Relaxed structures from a DFT study of Sb on C's site in B4C (Cm)

They can include metastable forms and reference structures, such as a clean host or a free molecule. Learned potentials proposed many of the starting structures, and made any amorphous part.

A periodic cell (B252C62Sb, charge +1), relaxed in r2SCAN:
315
Lattice="1.4589 0 13.2618 -10.6971 -8.391 -4.4211 10.6971 -8.391 4.4211" pbc="T T T"
B -8.226 -9.299 -3.209
B -8.226 -7.483 -3.209
B -5.367 -9.764 -2.164
B -5.367 -7.018 -2.164
B -8.753 -8.391 -1.799
B -4.497 -11.185 -1.638
B -4.497 -5.597 -1.637
B -6.298 -11.18 -1.536
B -6.298 -5.602 -1.536
C -5.251 -8.391 -1.334
B -2.21 -11.182 -0.856
B -2.21 -5.6 -0.856
B -6.589 -8.391 -0.843
C -7.951 -8.391 -0.381
C -3.549 -11.187 -0.349
C -3.549 -5.595 -0.349
C -2.633 -13.98 -0.031
B -4.373 -8.391 -0.015
C -2.64 -8.391 -0.036
C -2.633 -2.802 -0.031
B 0.876 -12.619 0.511
B -3.497 -12.545 0.516
B -7.901 -9.753 0.513
B -3.5 -9.827 0.512
B 0.872 -9.751 0.526
B -7.902 -7.029 0.513
B -3.5 -6.955 0.511
B 0.871 -7.031 0.527
B -3.497 -4.237 0.516
B 0.876 -4.163 0.51
B -0.502 -15.838 1.239
B -0.501 -0.944 1.239
B -1.965 -14.881 1.315
B -1.986 -13.078 1.335
B 2.384 -12.093 1.34
B -6.374 -10.283 1.326
B 2.38 -10.29 1.349
B -1.992 -9.291 1.334
B -1.992 -7.491 1.334
B -6.374 -6.499 1.326
B 2.38 -6.491 1.348
B 2.384 -4.688 1.34
B -1.985 -3.703 1.335
B -1.965 -1.901 1.315
B -0.57 -12.095 1.423
B -0.572 -10.279 1.43
B -4.946 -9.299 1.415
B -4.946 -7.483 1.415
B -0.572 -6.503 1.43
B -0.57 -4.687 1.423
B 1.058 -15.324 2.102
B 1.058 -1.458 2.103
B -3.422 -12.559 2.265
B 0.937 -12.615 2.266
B 5.324 -12.566 2.269
B -7.798 -9.771 2.271
B -3.428 -9.813 2.259
B 0.946 -9.767 2.273
B 5.318 -9.814 2.287
B -7.798 -7.011 2.271
B -3.428 -6.969 2.259
B 0.946 -7.015 2.273
B 5.318 -6.967 2.287
B -3.422 -4.223 2.266
B 0.937 -4.167 2.266
B 5.325 -4.216 2.269
B -2.541 -13.977 2.783
B 1.82 -11.193 2.789
B -2.554 -8.391 2.777
B 6.201 -8.391 2.8
B 1.82 -5.588 2.789
B -2.541 -2.805 2.783
B 0.024 -11.189 2.903
B -4.348 -8.391 2.882
B 4.402 -8.391 2.919
B 0.023 -5.592 2.903
C 1.054 -14.031 3.063
C -3.288 -11.184 3.088
C 5.455 -11.195 3.101
C -7.695 -8.391 3.091
C 1.081 -8.391 3.099
C -3.288 -5.598 3.088
C 5.455 -5.587 3.101
C 1.054 -2.75 3.063
B 8.502 -8.391 3.537
B -0.29 -13.94 3.561
B -4.63 -11.192 3.562
B 4.111 -11.187 3.572
B -9.025 -8.391 3.611
B -0.264 -8.391 3.568
B -4.63 -5.59 3.562
B 4.111 -5.595 3.572
B -0.29 -2.841 3.561
C -1.625 -13.934 4.107
C -5.968 -11.197 4.064
C 2.772 -11.186 4.075
C -1.604 -8.391 4.067
C 7.171 -8.391 4.075
C -5.968 -5.585 4.064
C 2.772 -5.596 4.075
C -1.625 -2.847 4.107
B 1.924 -13.988 4.412
C 3.664 -13.99 4.379
B -2.431 -11.169 4.417
C -0.694 -11.177 4.396
B 6.33 -11.19 4.417
B -6.799 -8.391 4.396
C -5.065 -8.391 4.364
B 1.952 -8.391 4.419
C 3.684 -8.391 4.402
B -2.431 -5.612 4.417
C -0.694 -5.605 4.396
B 6.33 -5.592 4.416
B 1.924 -2.793 4.412
C 3.664 -2.792 4.378
B -1.558 -12.579 4.95
B 2.819 -12.548 4.93
B -5.919 -9.829 4.914
B 2.824 -9.827 4.944
B 7.21 -9.75 4.939
B -1.552 -9.742 4.937
B -5.918 -6.953 4.914
B -1.552 -7.04 4.937
B 2.824 -6.955 4.944
B 7.21 -7.032 4.939
B -1.557 -4.202 4.949
B 2.819 -4.234 4.93
B 4.332 -13.084 5.749
B -4.41 -9.287 5.732
B -4.41 -7.494 5.732
B 4.332 -3.698 5.749
B 1.382 -13.055 5.849
B -0.045 -12.074 5.769
B 5.76 -12.099 5.843
B -2.994 -10.266 5.843
B -0.042 -10.277 5.76
B 5.764 -10.28 5.849
B -7.362 -9.306 5.821
B 4.336 -9.292 5.767
B -7.362 -7.476 5.821
B 4.336 -7.49 5.767
B -2.994 -6.516 5.843
B -0.042 -6.504 5.759
B 5.764 -6.501 5.849
B -0.045 -4.708 5.769
B 5.759 -4.683 5.843
B 1.382 -3.727 5.849
B 1.388 -14.844 5.92
B -3.002 -12.081 5.856
B 1.381 -9.298 5.85
B 1.38 -7.484 5.85
B -3.002 -4.701 5.856
B 1.388 -1.937 5.92
B -0.047 -15.737 6.039
B -0.047 -1.044 6.04
B -1.485 -12.589 6.697
B 2.907 -12.55 6.683
B -5.836 -9.814 6.656
B -1.478 -9.755 6.685
B 2.896 -9.811 6.692
B 7.288 -9.766 6.689
B -5.836 -6.967 6.656
B -1.478 -7.026 6.686
B 2.896 -6.97 6.691
B 7.288 -7.016 6.69
B -1.485 -4.192 6.697
B 2.907 -4.232 6.684
B 10.942 -8.391 6.84
B 3.782 -13.977 7.199
B -0.604 -11.173 7.207
B -4.963 -8.391 7.175
B 3.762 -8.391 7.214
B -0.604 -5.609 7.207
B 3.782 -2.804 7.199
B 1.996 -13.957 7.332
B -2.398 -11.175 7.318
B 6.356 -11.186 7.32
B -6.743 -8.391 7.251
B 1.97 -8.391 7.322
B -2.398 -5.607 7.318
B 6.356 -5.596 7.32
B 1.996 -2.825 7.332
C -5.69 -11.176 7.495
C 3.028 -11.184 7.515
C -1.339 -8.391 7.516
C 7.341 -8.391 7.516
C -5.69 -5.605 7.495
C 3.028 -5.598 7.515
C -1.391 -13.934 7.564
C -1.391 -2.847 7.564
B 1.684 -11.178 7.991
B -2.684 -8.391 7.976
B 5.995 -8.391 7.975
B 1.684 -5.604 7.991
C 0.344 -11.178 8.495
C -4.024 -8.391 8.475
C 4.684 -8.391 8.525
C 0.344 -5.604 8.495
B -9.175 -8.391 8.697
C -7.442 -8.391 8.699
Sb 10.244 -8.389 8.662
B -0.487 -13.964 8.85
C 1.25 -13.969 8.808
B -4.83 -11.192 8.817
C -3.108 -11.189 8.808
B 3.891 -11.187 8.839
C 5.627 -11.182 8.82
B -0.478 -8.391 8.838
C 1.253 -8.391 8.816
B -4.83 -5.59 8.817
C -3.108 -5.592 8.808
B 3.892 -5.594 8.838
C 5.627 -5.6 8.82
B -0.487 -2.817 8.85
C 1.25 -2.813 8.807
B 8.072 -8.391 8.931
B -3.959 -9.753 9.342
B -3.96 -7.029 9.342
B 0.389 -15.401 9.37
B -3.984 -12.627 9.365
B 4.768 -12.621 9.357
B 0.387 -12.534 9.36
B 0.393 -9.823 9.363
B 4.749 -9.754 9.376
B 0.393 -6.959 9.362
B 4.749 -7.028 9.377
B -3.983 -4.155 9.365
B 0.387 -4.248 9.36
B 4.768 -4.16 9.357
B 0.389 -1.381 9.37
B 8.98 -9.962 9.487
B 8.981 -6.819 9.486
B 1.904 -14.871 10.168
B 1.895 -13.075 10.166
B -2.473 -12.087 10.181
B 6.272 -12.09 10.189
B -5.39 -10.285 10.226
B -2.466 -10.287 10.179
B 6.235 -10.295 10.217
B 1.898 -9.291 10.185
B 1.897 -7.49 10.185
B -5.39 -6.497 10.226
B -2.466 -6.495 10.179
B 6.235 -6.487 10.216
B -2.473 -4.695 10.181
B 6.272 -4.692 10.189
B 1.895 -3.707 10.166
B 1.904 -1.91 10.168
B -1.058 -14.879 10.274
B -1.05 -13.064 10.28
B 3.318 -12.101 10.265
B 3.309 -10.287 10.276
B -1.049 -9.299 10.269
B -1.049 -7.483 10.27
B 3.309 -6.495 10.276
B 3.317 -4.681 10.266
B -1.05 -3.717 10.28
B -1.058 -1.903 10.274
B 7.62 -9.305 10.353
B 7.619 -7.476 10.353
B 0.463 -15.389 11.093
B 0.466 -12.55 11.108
B 4.836 -12.615 11.106
B 0.463 -9.811 11.111
B 4.812 -9.769 11.127
B 0.463 -6.971 11.111
B 4.812 -7.013 11.128
B 0.466 -4.231 11.108
B 4.836 -4.167 11.106
B 0.463 -1.392 11.092
B 9.144 -9.844 11.206
B 9.143 -6.937 11.205
B 1.343 -13.968 11.606
B 5.69 -11.193 11.643
B 1.336 -8.391 11.631
B 5.69 -5.589 11.643
B 1.343 -2.814 11.606
B -0.451 -13.975 11.742
B 3.901 -11.196 11.747
B -0.459 -8.391 11.738
B 10.054 -8.391 11.736
B 3.901 -5.586 11.747
B -0.451 -2.806 11.742
B 8.249 -8.391 11.819
C 0.594 -11.183 11.938
C 0.594 -5.599 11.938
C 4.954 -8.391 11.953
B 3.658 -13.942 12.353
B 3.612 -8.391 12.426
B 3.658 -2.84 12.352
B 7.97 -11.216 12.466
B 7.97 -5.566 12.466
C 2.321 -13.94 12.856
C 6.627 -11.179 12.937
C 2.275 -8.391 12.928
C 6.627 -5.603 12.937
C 2.321 -2.842 12.856
C 11.034 -8.391 12.981
C 3.189 -11.187 13.239
C 3.189 -5.595 13.239
B 1.459 -11.182 13.258
B 5.816 -8.391 13.282
C 7.543 -8.391 13.274
B 1.459 -5.6 13.258
B 2.413 -15.326 13.643
B 2.413 -1.456 13.643
B 6.69 -9.826 13.806
B 6.69 -6.956 13.805
B 8.211 -9.295 14.617
B 8.211 -7.487 14.617
B 5.271 -13.081 14.679
B 5.255 -9.299 14.714
B 5.255 -7.483 14.714
B 5.271 -3.701 14.679
C 11.294 -8.391 16.285

A periodic cell (B252C62Sb, charge -1), relaxed in r2SCAN:
315
Lattice="1.4589 0 13.2618 -10.6971 -8.391 -4.4211 10.6971 -8.391 4.4211" pbc="T T T"
B -8.24 -9.297 -3.182
B -8.241 -7.481 -3.182
B -5.368 -9.765 -2.166
B -5.368 -7.016 -2.164
B -8.767 -8.389 -1.768
B -4.499 -11.185 -1.645
B -4.497 -5.595 -1.64
B -6.298 -11.185 -1.537
B -6.294 -5.596 -1.538
C -5.246 -8.39 -1.337
B -2.212 -11.19 -0.861
B -2.208 -5.587 -0.857
B -6.582 -8.398 -0.836
C -3.551 -11.18 -0.357
C -7.936 -8.392 -0.366
C -3.546 -5.589 -0.35
C -2.639 -13.973 -0.039
B -0.002 -11.185 0
B -4.367 -8.386 -0.017
C -2.635 -8.39 -0.037
B 0.001 -5.599 0.005
C -2.631 -2.801 -0.026
B 0.939 -15.332 0.412
B 0.939 -1.451 0.419
B 0.868 -12.625 0.521
B -3.507 -12.539 0.506
B -7.901 -9.759 0.526
B -3.5 -9.823 0.51
B 0.868 -9.753 0.529
B -7.847 -7.015 0.523
B -3.487 -6.953 0.508
B 0.871 -7.031 0.531
B -3.494 -4.231 0.52
B 0.877 -4.162 0.521
B -0.51 -15.848 1.289
B -1.974 -14.873 1.32
B -1.999 -13.071 1.324
B 2.376 -12.099 1.35
B -6.374 -10.283 1.327
B -1.993 -9.29 1.334
B -1.986 -7.491 1.335
B -6.321 -6.465 1.319
B 2.384 -4.69 1.345
B -1.985 -3.698 1.343
B -1.969 -1.897 1.324
B -0.513 -0.934 1.291
B -0.578 -12.094 1.425
B -0.575 -10.28 1.431
B 2.375 -10.294 1.352
B -4.946 -9.292 1.413
B -4.926 -7.471 1.409
B -0.568 -6.502 1.436
B 2.379 -6.492 1.352
B -0.569 -4.686 1.431
B 1.037 -15.333 2.134
B 1.042 -1.449 2.146
B 0.924 -12.623 2.281
B 5.326 -12.563 2.266
B -3.441 -12.548 2.251
B -7.787 -9.752 2.278
B -3.433 -9.806 2.258
B 0.941 -9.769 2.276
B 5.314 -9.814 2.287
B -7.683 -7.007 2.273
B -3.42 -6.966 2.258
B 0.945 -7.014 2.278
B 5.317 -6.969 2.281
B -3.421 -4.213 2.27
B 0.939 -4.164 2.276
B 5.327 -4.218 2.258
B -2.567 -13.953 2.763
B 1.812 -11.196 2.794
B -2.555 -8.388 2.778
B 6.196 -8.391 2.797
B 1.821 -5.589 2.793
B -2.54 -2.792 2.79
B 0.015 -11.19 2.903
B -4.356 -8.385 2.883
B 4.397 -8.389 2.918
B 0.025 -5.589 2.906
C 1.019 -14.031 3.095
C -3.3 -11.176 3.085
C 5.454 -11.195 3.103
C -7.729 -8.373 3.079
C 1.078 -8.392 3.102
C -3.282 -5.594 3.085
C 5.453 -5.586 3.092
C 1.051 -2.763 3.08
B -9.245 -8.29 3.174
B 8.498 -8.389 3.541
B -0.339 -13.996 3.622
B -4.638 -11.189 3.571
B 4.112 -11.189 3.582
B -0.266 -8.388 3.572
B -4.617 -5.586 3.578
B 4.113 -5.597 3.572
B -0.289 -2.762 3.6
C -1.701 -13.891 4.09
C -5.973 -11.195 4.074
C 2.768 -11.181 4.076
C -1.607 -8.385 4.069
C 7.165 -8.387 4.072
C -5.95 -5.582 4.08
C 2.775 -5.602 4.077
C -1.627 -2.813 4.114
B 1.931 -13.99 4.423
C 3.677 -13.977 4.371
B -2.443 -11.157 4.418
C -0.701 -11.17 4.395
B 6.335 -11.185 4.415
B -6.875 -8.395 4.388
C -5.091 -8.388 4.363
B 1.949 -8.391 4.424
C 3.682 -8.39 4.404
B -2.427 -5.599 4.417
C -0.693 -5.598 4.399
B 6.325 -5.587 4.408
B 1.924 -2.801 4.424
C 3.664 -2.796 4.38
B -1.577 -12.566 4.941
B 2.828 -12.545 4.931
B -5.937 -9.815 4.913
B 2.824 -9.825 4.947
B -1.557 -9.737 4.939
B 7.211 -9.747 4.938
B -5.939 -6.965 4.913
B -1.556 -7.033 4.938
B 2.823 -6.957 4.948
B 7.205 -7.024 4.933
B 2.826 -4.241 4.936
B -1.554 -4.177 4.951
B 4.35 -13.061 5.741
B -4.422 -9.282 5.734
B -4.424 -7.495 5.733
B 4.333 -3.697 5.747
B -0.048 -12.081 5.763
B 5.765 -12.084 5.839
B -3.002 -10.26 5.847
B -0.046 -10.28 5.759
B 5.766 -10.277 5.845
B -7.38 -9.307 5.829
B 4.339 -9.29 5.768
B -7.38 -7.479 5.829
B 4.336 -7.489 5.767
B -3.001 -6.512 5.841
B -0.047 -6.504 5.763
B 5.757 -6.495 5.839
B -0.043 -4.708 5.771
B 5.75 -4.678 5.832
B 1.478 -14.86 5.947
B 1.392 -13.068 5.853
B -3.01 -12.075 5.86
B 1.38 -9.298 5.854
B 1.379 -7.484 5.855
B -3.002 -4.694 5.856
B 1.397 -3.748 5.858
B 1.385 -1.979 5.936
B -0.025 -1.073 6.089
B 0.432 -16.1 6.368
B -1.483 -12.598 6.691
B 2.917 -12.549 6.687
B -5.846 -9.811 6.657
B -1.481 -9.757 6.687
B 2.9 -9.809 6.695
B 7.281 -9.759 6.685
B -5.848 -6.971 6.658
B -1.485 -7.025 6.687
B 2.898 -6.972 6.696
B 7.275 -7.007 6.678
B -1.485 -4.189 6.7
B 2.916 -4.235 6.689
B 10.908 -8.401 6.942
B 3.831 -13.961 7.192
B -0.607 -11.179 7.204
B -4.973 -8.39 7.178
B 3.776 -8.391 7.219
B -0.609 -5.608 7.21
B 3.785 -2.799 7.201
B 2.046 -13.958 7.339
B -2.4 -11.18 7.318
B 6.354 -11.179 7.321
B -6.756 -8.392 7.264
B 1.976 -8.392 7.324
B -2.402 -5.605 7.316
B 6.338 -5.592 7.308
B 2.005 -2.826 7.344
C -1.347 -13.967 7.515
C -5.701 -11.175 7.497
C 3.029 -11.18 7.517
C -1.343 -8.391 7.517
C 7.338 -8.382 7.48
C -5.703 -5.606 7.5
C 3.026 -5.601 7.519
C -1.39 -2.857 7.572
B 1.683 -11.193 7.986
B -2.691 -8.393 7.973
B 1.68 -5.591 7.991
B 6.043 -8.391 8.062
C 0.345 -11.184 8.492
C -4.029 -8.39 8.477
C 4.69 -8.392 8.535
C 0.342 -5.603 8.499
B -9.19 -8.391 8.736
C -7.453 -8.391 8.724
B -0.477 -13.983 8.832
C 1.27 -13.989 8.812
B -4.835 -11.194 8.817
C -3.111 -11.192 8.805
B 3.886 -11.188 8.844
C 5.619 -11.181 8.824
B -0.479 -8.392 8.838
C 1.253 -8.393 8.817
Sb 10.31 -8.173 8.836
B -4.838 -5.59 8.82
C -3.113 -5.59 8.807
B 3.882 -5.595 8.846
C 5.612 -5.596 8.82
C 1.253 -2.811 8.823
B 8.037 -8.37 8.918
B -0.483 -2.816 8.86
B -3.965 -9.754 9.342
B -3.965 -7.028 9.344
B 0.388 -15.438 9.372
B -3.974 -12.635 9.35
B 4.768 -12.62 9.365
B 0.393 -12.549 9.353
B 0.392 -9.829 9.361
B 4.737 -9.753 9.383
B 0.392 -6.959 9.363
B 4.727 -7.03 9.383
B 8.813 -6.798 9.441
B -3.986 -4.151 9.361
B 0.388 -4.245 9.37
B 4.758 -4.159 9.364
B 0.397 -1.371 9.387
B 9.009 -9.888 9.466
B 1.897 -14.881 10.174
B 1.894 -13.085 10.173
B -2.47 -12.088 10.172
B 6.268 -12.088 10.196
B -5.397 -10.286 10.23
B -2.47 -10.289 10.174
B 6.231 -10.298 10.211
B 1.894 -9.294 10.186
B 1.892 -7.491 10.187
B -5.397 -6.497 10.233
B -2.47 -6.494 10.178
B 6.208 -6.491 10.214
B -2.473 -4.694 10.179
B 6.262 -4.691 10.19
B 1.892 -3.707 10.181
B 1.899 -1.913 10.181
B -1.058 -14.883 10.266
B -1.049 -13.07 10.265
B 3.313 -12.105 10.27
B 3.303 -10.291 10.281
B -1.052 -9.301 10.267
B 7.593 -9.295 10.323
B -1.052 -7.484 10.269
B 7.549 -7.503 10.328
B 3.298 -6.492 10.283
B 3.309 -4.682 10.275
B -1.05 -3.72 10.287
B -1.056 -1.909 10.283
B 0.458 -15.395 11.098
B 0.462 -12.556 11.103
B 4.83 -12.615 11.111
B 0.46 -9.815 11.111
B 4.808 -9.77 11.129
B 0.46 -6.973 11.113
B 4.796 -7.009 11.133
B 9.286 -6.966 11.1
B 0.463 -4.234 11.118
B 4.829 -4.167 11.111
B 0.461 -1.399 11.109
B 9.143 -9.847 11.2
B 1.335 -13.973 11.612
B 5.686 -11.193 11.645
B 1.333 -8.394 11.631
B 5.692 -5.59 11.644
B 1.339 -2.816 11.622
B -0.459 -13.976 11.735
B -0.459 -8.393 11.737
B 3.899 -11.198 11.751
B 8.215 -8.38 11.791
B 9.949 -8.435 11.838
B 3.899 -5.585 11.755
B -0.453 -2.811 11.751
C 0.593 -11.186 11.938
C 0.597 -5.607 11.945
C 4.946 -8.392 11.954
B 3.643 -13.957 12.358
B 7.97 -11.187 12.45
B 3.607 -8.392 12.428
B 8.007 -5.652 12.398
B 3.648 -2.824 12.361
C 2.309 -13.949 12.871
C 6.627 -11.177 12.935
C 2.27 -8.392 12.93
C 6.664 -5.609 12.919
C 2.316 -2.835 12.878
C 11.008 -8.42 13.029
C 3.185 -11.192 13.244
C 3.187 -5.594 13.245
B 5.809 -8.391 13.284
C 7.53 -8.392 13.264
B 6.686 -9.823 13.806
B 6.691 -6.96 13.799
B 8.209 -9.298 14.617
B 8.209 -7.492 14.612
B 5.27 -13.079 14.681
B 5.25 -9.3 14.716
B 5.252 -7.482 14.713
B 5.275 -3.707 14.674
C 11.294 -8.394 16.31

A periodic cell (B252C62Sb, atomic moments summing to 0.6 μB), relaxed in r2SCAN:
315
Lattice="1.4589 0 13.2618 -10.6971 -8.391 -4.4211 10.6971 -8.391 4.4211" pbc="T T T"
B -8.234 -9.298 -3.189
B -8.235 -7.482 -3.19
B -5.366 -9.764 -2.163
B -5.366 -7.017 -2.162
B -8.76 -8.389 -1.776
B -4.498 -11.184 -1.64
B -4.496 -5.596 -1.636
B -6.298 -11.183 -1.534
B -6.295 -5.598 -1.535
C -5.246 -8.39 -1.334
B -2.211 -11.186 -0.857
B -2.207 -5.592 -0.855
B -6.583 -8.397 -0.836
C -3.55 -11.183 -0.351
C -7.94 -8.391 -0.369
C -3.545 -5.591 -0.348
C -2.637 -13.976 -0.033
B 0 -11.184 0.001
B -4.367 -8.388 -0.015
C -2.635 -8.391 -0.034
B 0.002 -5.601 0.004
C -2.631 -2.802 -0.025
B 0.946 -15.33 0.403
B 0.945 -1.454 0.407
B 0.872 -12.624 0.52
B -3.502 -12.54 0.512
B -7.901 -9.757 0.521
B -3.499 -9.824 0.513
B 0.87 -9.753 0.532
B -7.857 -7.019 0.521
B -3.488 -6.954 0.511
B 0.873 -7.032 0.533
B -3.494 -4.233 0.522
B 0.878 -4.163 0.519
B -0.505 -15.845 1.273
B -1.969 -14.877 1.32
B -1.993 -13.073 1.33
B 2.38 -12.098 1.349
B -6.374 -10.28 1.329
B -1.992 -9.291 1.337
B -1.986 -7.492 1.337
B -6.33 -6.472 1.321
B 2.385 -4.69 1.346
B -1.983 -3.7 1.343
B -1.966 -1.899 1.323
B -0.508 -0.939 1.275
B -0.574 -12.095 1.427
B -0.573 -10.28 1.434
B 2.377 -10.293 1.355
B -4.945 -9.294 1.415
B -4.928 -7.474 1.412
B -0.568 -6.503 1.437
B 2.38 -6.492 1.354
B -0.568 -4.688 1.43
B 1.047 -15.331 2.124
B 1.049 -1.454 2.132
B -3.432 -12.551 2.259
B 0.929 -12.619 2.279
B 5.326 -12.565 2.27
B -7.795 -9.756 2.274
B -3.431 -9.808 2.261
B 0.943 -9.769 2.278
B 5.316 -9.814 2.291
B -7.704 -7.003 2.271
B -3.42 -6.967 2.26
B 0.947 -7.015 2.28
B 5.318 -6.968 2.287
B -3.42 -4.217 2.271
B 0.94 -4.167 2.273
B 5.327 -4.217 2.266
B -2.555 -13.961 2.77
B 1.816 -11.196 2.796
B -2.554 -8.39 2.781
B 6.198 -8.391 2.802
B 1.822 -5.589 2.794
B -2.539 -2.797 2.791
B 0.019 -11.19 2.907
B -4.355 -8.386 2.884
B 4.4 -8.39 2.922
B 0.025 -5.591 2.908
C 1.035 -14.034 3.088
C -3.295 -11.179 3.09
C 5.454 -11.195 3.106
C -7.742 -8.371 3.077
C 1.08 -8.392 3.104
C -3.282 -5.595 3.088
C 5.454 -5.586 3.099
C 1.055 -2.76 3.074
B -9.222 -8.281 3.253
B 8.5 -8.39 3.542
B -0.317 -13.962 3.595
B -4.635 -11.187 3.57
B 4.111 -11.189 3.581
B -0.265 -8.389 3.573
B -4.617 -5.589 3.577
B 4.113 -5.596 3.575
B -0.287 -2.794 3.584
C -1.669 -13.905 4.099
C -5.972 -11.195 4.073
C 2.769 -11.185 4.08
C -1.606 -8.388 4.071
C 7.168 -8.388 4.077
C -5.952 -5.582 4.079
C 2.774 -5.599 4.08
C -1.622 -2.827 4.115
B 1.93 -13.993 4.424
C 3.674 -13.982 4.376
B -2.438 -11.161 4.42
C -0.698 -11.173 4.399
B 6.335 -11.187 4.419
B -6.872 -8.392 4.39
C -5.092 -8.388 4.36
B 1.95 -8.391 4.425
C 3.683 -8.39 4.406
B -2.427 -5.605 4.419
C -0.692 -5.601 4.4
B 6.327 -5.589 4.415
B 1.924 -2.799 4.421
C 3.664 -2.794 4.382
B -1.568 -12.568 4.949
B 2.825 -12.548 4.935
B -5.937 -9.816 4.912
B 2.824 -9.826 4.949
B -1.555 -9.739 4.942
B 7.212 -9.748 4.941
B -5.937 -6.963 4.913
B -1.554 -7.036 4.94
B 2.823 -6.956 4.949
B 7.207 -7.027 4.939
B 2.823 -4.238 4.936
B -1.554 -4.188 4.954
B 4.348 -13.066 5.747
B -4.422 -9.282 5.732
B -4.423 -7.495 5.732
B -0.045 -12.08 5.771
B 5.765 -12.088 5.843
B -3.001 -10.262 5.847
B -0.044 -10.28 5.763
B 5.766 -10.277 5.85
B -7.378 -9.307 5.827
B 4.338 -9.29 5.77
B -7.379 -7.478 5.828
B 4.336 -7.489 5.77
B -3 -6.515 5.842
B -0.045 -6.505 5.764
B 5.76 -6.498 5.847
B -0.044 -4.709 5.773
B 5.754 -4.679 5.841
B 4.333 -3.695 5.752
B 1.389 -13.068 5.859
B -3.006 -12.077 5.862
B 1.381 -9.299 5.856
B 1.38 -7.484 5.856
B -3.002 -4.698 5.858
B 1.391 -3.739 5.858
B 1.387 -1.963 5.931
B 1.468 -14.862 5.957
B -0.033 -1.059 6.072
B 0.267 -15.994 6.278
B -1.483 -12.596 6.697
B 2.917 -12.547 6.689
B -5.844 -9.811 6.656
B -1.48 -9.757 6.69
B 2.899 -9.81 6.697
B 7.286 -9.763 6.69
B -5.846 -6.97 6.657
B -1.483 -7.026 6.689
B 2.897 -6.97 6.697
B 7.282 -7.011 6.686
B -1.485 -4.193 6.702
B 2.912 -4.232 6.69
B 10.923 -8.4 6.906
B 3.824 -13.962 7.198
B -0.606 -11.177 7.209
B -4.972 -8.39 7.177
B 3.768 -8.39 7.219
B -0.607 -5.61 7.212
B 3.783 -2.798 7.203
B 2.039 -13.953 7.345
B -2.399 -11.178 7.321
B 6.356 -11.183 7.324
B -6.753 -8.392 7.26
B 1.973 -8.391 7.326
B -2.401 -5.607 7.319
B 6.347 -5.592 7.317
B 2.001 -2.824 7.342
C -1.365 -13.961 7.534
C -5.697 -11.175 7.498
C 3.03 -11.18 7.519
C -1.341 -8.392 7.52
C 7.342 -8.387 7.502
C -5.698 -5.606 7.499
C 3.029 -5.599 7.521
C -1.392 -2.856 7.574
B 1.685 -11.185 7.993
B -2.689 -8.392 7.976
B 6.014 -8.394 8.005
B 1.683 -5.596 7.995
C 0.345 -11.182 8.497
C -4.028 -8.391 8.476
C 4.688 -8.392 8.532
C 0.344 -5.603 8.5
B -9.184 -8.391 8.725
C -7.449 -8.391 8.717
B -0.48 -13.976 8.842
C 1.266 -13.983 8.816
B -4.833 -11.192 8.819
C -3.11 -11.191 8.809
B 3.89 -11.187 8.845
C 5.624 -11.182 8.825
B -0.478 -8.392 8.841
C 1.254 -8.393 8.819
Sb 10.276 -8.24 8.767
B -4.835 -5.59 8.821
C -3.111 -5.592 8.809
B 3.89 -5.595 8.846
C 5.623 -5.597 8.824
C 1.253 -2.809 8.82
B 8.054 -8.379 8.927
B -0.483 -2.817 8.86
B -3.962 -9.753 9.344
B -3.962 -7.029 9.345
B 0.387 -15.424 9.377
B -3.978 -12.63 9.36
B 4.769 -12.62 9.365
B 0.392 -12.544 9.358
B 0.393 -9.827 9.364
B 4.745 -9.754 9.382
B 0.394 -6.959 9.365
B 4.745 -7.029 9.383
B 8.827 -6.798 9.44
B -3.985 -4.154 9.366
B 0.389 -4.247 9.369
B 4.763 -4.159 9.364
B 0.399 -1.376 9.385
B 9.011 -9.918 9.474
B 1.899 -14.877 10.177
B 1.895 -13.081 10.175
B -2.471 -12.086 10.179
B 6.271 -12.089 10.197
B -5.394 -10.285 10.231
B -2.468 -10.287 10.178
B 6.235 -10.297 10.216
B 1.897 -9.293 10.188
B 1.897 -7.492 10.189
B -5.393 -6.498 10.232
B -2.467 -6.495 10.18
B 6.226 -6.486 10.225
B -2.472 -4.695 10.183
B 6.269 -4.69 10.193
B 1.894 -3.707 10.178
B 1.902 -1.912 10.18
B -1.058 -14.88 10.273
B -1.05 -13.067 10.273
B 3.316 -12.103 10.271
B 3.308 -10.289 10.282
B -1.049 -9.3 10.271
B 7.613 -9.308 10.34
B -1.049 -7.483 10.272
B 3.308 -6.495 10.283
B 3.315 -4.683 10.274
B -1.049 -3.72 10.288
B -1.055 -1.907 10.283
B 7.588 -7.495 10.358
B 0.459 -15.393 11.101
B 0.463 -12.554 11.108
B 4.833 -12.615 11.112
B 0.463 -9.813 11.114
B 4.812 -9.769 11.131
B 0.464 -6.973 11.114
B 4.807 -7.011 11.136
B 9.241 -6.962 11.139
B 0.465 -4.234 11.117
B 4.833 -4.166 11.112
B 0.463 -1.397 11.107
B 9.138 -9.853 11.208
B 1.338 -13.971 11.614
B 5.689 -11.193 11.647
B 1.336 -8.393 11.633
B 5.693 -5.587 11.649
B 1.341 -2.816 11.62
B -0.456 -13.975 11.741
B -0.457 -8.393 11.74
B 3.901 -11.197 11.752
B 8.225 -8.387 11.81
B 9.978 -8.436 11.825
B 3.902 -5.586 11.755
B -0.452 -2.809 11.751
C 0.595 -11.185 11.941
C 0.598 -5.605 11.945
C 4.951 -8.391 11.957
B 3.649 -13.953 12.358
B 3.611 -8.392 12.431
B 7.994 -5.613 12.434
B 3.652 -2.829 12.36
B 7.969 -11.206 12.464
C 2.314 -13.946 12.869
C 6.625 -11.178 12.941
C 2.274 -8.393 12.932
C 6.65 -5.606 12.931
C 2.319 -2.838 12.873
C 11.011 -8.411 13.025
C 3.188 -11.191 13.246
C 3.189 -5.595 13.245
B 5.811 -8.391 13.288
C 7.534 -8.393 13.273
B 6.688 -9.825 13.81
B 6.691 -6.958 13.806
B 8.211 -9.298 14.621
B 8.21 -7.49 14.618
B 5.271 -13.081 14.683
B 5.252 -9.3 14.719
B 5.254 -7.482 14.718
B 5.274 -3.704 14.679
C 11.294 -8.394 16.305
